Relaxed surfaces of YNb3Se6 (P6322)

Miller indices refer to the conventional cell with roughly a = 6.0 Å, c = 14.7 Å. A slab's termination, or an adsorbate's site, needn't be the most stable one. Unless it was free, the lattice is the bulk crystal's, which may come from another functional.

A (0001) slab with O added as an adsorbate (12 Nb, 1 O, 24 Se and 4 Y atoms), relaxed in RPBE with the first 33 atoms held:
41
Lattice="6.1384 0 0 0 10.632 0 0 0 29.7991" pbc="T T F"
Y 3.034 8.865 6.788
Se 5.106 1.803 8.347
Se 5.114 5.287 8.341
Se 2.003 6.976 8.344
Se 5.204 8.858 8.332
Se 2.006 0.117 8.352
Se 2.055 3.538 8.357
Nb 6.105 0.037 10.02
Nb 3.098 1.815 10.046
Nb 0.006 3.544 10.016
Nb 3.099 5.275 10.018
Nb 6.107 7.049 10.034
Nb 3.063 8.86 9.99
Se 5.157 1.787 11.722
Se 2.028 3.582 11.72
Se 5.104 5.272 11.716
Se 2.08 7.078 11.664
Se 5.087 8.885 11.676
Se 2.026 10.609 11.67
Y 0.017 7.088 13.643
Y 3.052 1.772 13.656
Se 0.99 1.762 15.635
Se 4.121 3.569 15.623
Se 1.043 5.293 15.629
Se 4.051 7.103 15.577
Se 1.041 8.898 15.58
Se 4.104 10.588 15.583
Nb 3.101 1.733 17.265
Nb 0.006 3.544 17.309
Nb 3.103 5.353 17.279
Nb 6.11 7.131 17.253
Nb 3.063 8.86 17.283
Nb 6.109 10.591 17.281
Se 1.046 1.723 18.932
Se 4.076 3.54 18.936
Se 1.037 5.374 18.93
Se 4.099 7.109 18.935
Se 1.015 8.856 18.931
Se 4.089 10.611 18.943
Y 0.358 3.551 21.145
O 1.866 3.546 22.184

A (0001) slab (12 Nb, 24 Se and 4 Y atoms), relaxed in RPBE with the first 33 atoms held:
40
Lattice="6.1384 0 0 0 10.632 0 0 0 29.7991" pbc="T T F"
Y 3.034 8.865 6.788
Se 5.106 1.803 8.347
Se 5.114 5.287 8.341
Se 2.003 6.976 8.344
Se 5.204 8.858 8.332
Se 2.006 0.117 8.352
Se 2.055 3.538 8.357
Nb 6.105 0.037 10.02
Nb 3.098 1.815 10.046
Nb 0.006 3.544 10.016
Nb 3.099 5.275 10.018
Nb 6.107 7.049 10.034
Nb 3.063 8.86 9.99
Se 5.157 1.787 11.722
Se 2.028 3.582 11.72
Se 5.104 5.272 11.716
Se 2.08 7.078 11.664
Se 5.087 8.885 11.676
Se 2.026 10.609 11.67
Y 0.017 7.088 13.643
Y 3.052 1.772 13.656
Se 0.99 1.762 15.635
Se 4.121 3.569 15.623
Se 1.043 5.293 15.629
Se 4.051 7.103 15.577
Se 1.041 8.898 15.58
Se 4.104 10.588 15.583
Nb 3.101 1.733 17.265
Nb 0.006 3.544 17.309
Nb 3.103 5.353 17.279
Nb 6.11 7.131 17.253
Nb 3.063 8.86 17.283
Nb 6.109 10.591 17.281
Se 1.063 5.436 18.948
Se 1.013 8.854 18.943
Se 1.067 1.657 18.956
Se 4.003 3.542 18.968
Se 4.101 7.119 18.952
Se 4.093 10.603 18.958
Y 0.038 3.549 20.505

A (0001) slab with CO added as an adsorbate (1 C, 12 Nb, 1 O, 24 Se and 4 Y atoms), relaxed in RPBE with the first 33 atoms held:
42
Lattice="6.1384 0 0 0 10.632 0 0 0 29.7991" pbc="T T F"
Y 3.034 8.865 6.788
Se 5.106 1.803 8.347
Se 5.114 5.287 8.341
Se 2.003 6.976 8.344
Se 5.204 8.858 8.332
Se 2.006 0.117 8.352
Se 2.055 3.538 8.357
Nb 6.105 0.037 10.02
Nb 3.098 1.815 10.046
Nb 0.006 3.544 10.016
Nb 3.099 5.275 10.018
Nb 6.107 7.049 10.034
Nb 3.063 8.86 9.99
Se 5.157 1.787 11.722
Se 2.028 3.582 11.72
Se 5.104 5.272 11.716
Se 2.08 7.078 11.664
Se 5.087 8.885 11.676
Se 2.026 10.609 11.67
Y 0.017 7.088 13.643
Y 3.052 1.772 13.656
Se 0.99 1.762 15.635
Se 4.121 3.569 15.623
Se 1.043 5.293 15.629
Se 4.051 7.103 15.577
Se 1.041 8.898 15.58
Se 4.104 10.588 15.583
Nb 3.101 1.733 17.265
Nb 0.006 3.544 17.309
Nb 3.103 5.353 17.279
Nb 6.11 7.131 17.253
Nb 3.063 8.86 17.283
Nb 6.109 10.591 17.281
Se 1.049 5.406 18.949
Se 1.015 8.854 18.944
Se 1.055 1.685 18.957
Se 4.028 3.542 18.961
Se 4.099 7.12 18.953
Se 4.091 10.602 18.959
Y 0.029 3.549 20.64
C 5.406 3.534 23.018
O 5.061 3.538 24.126
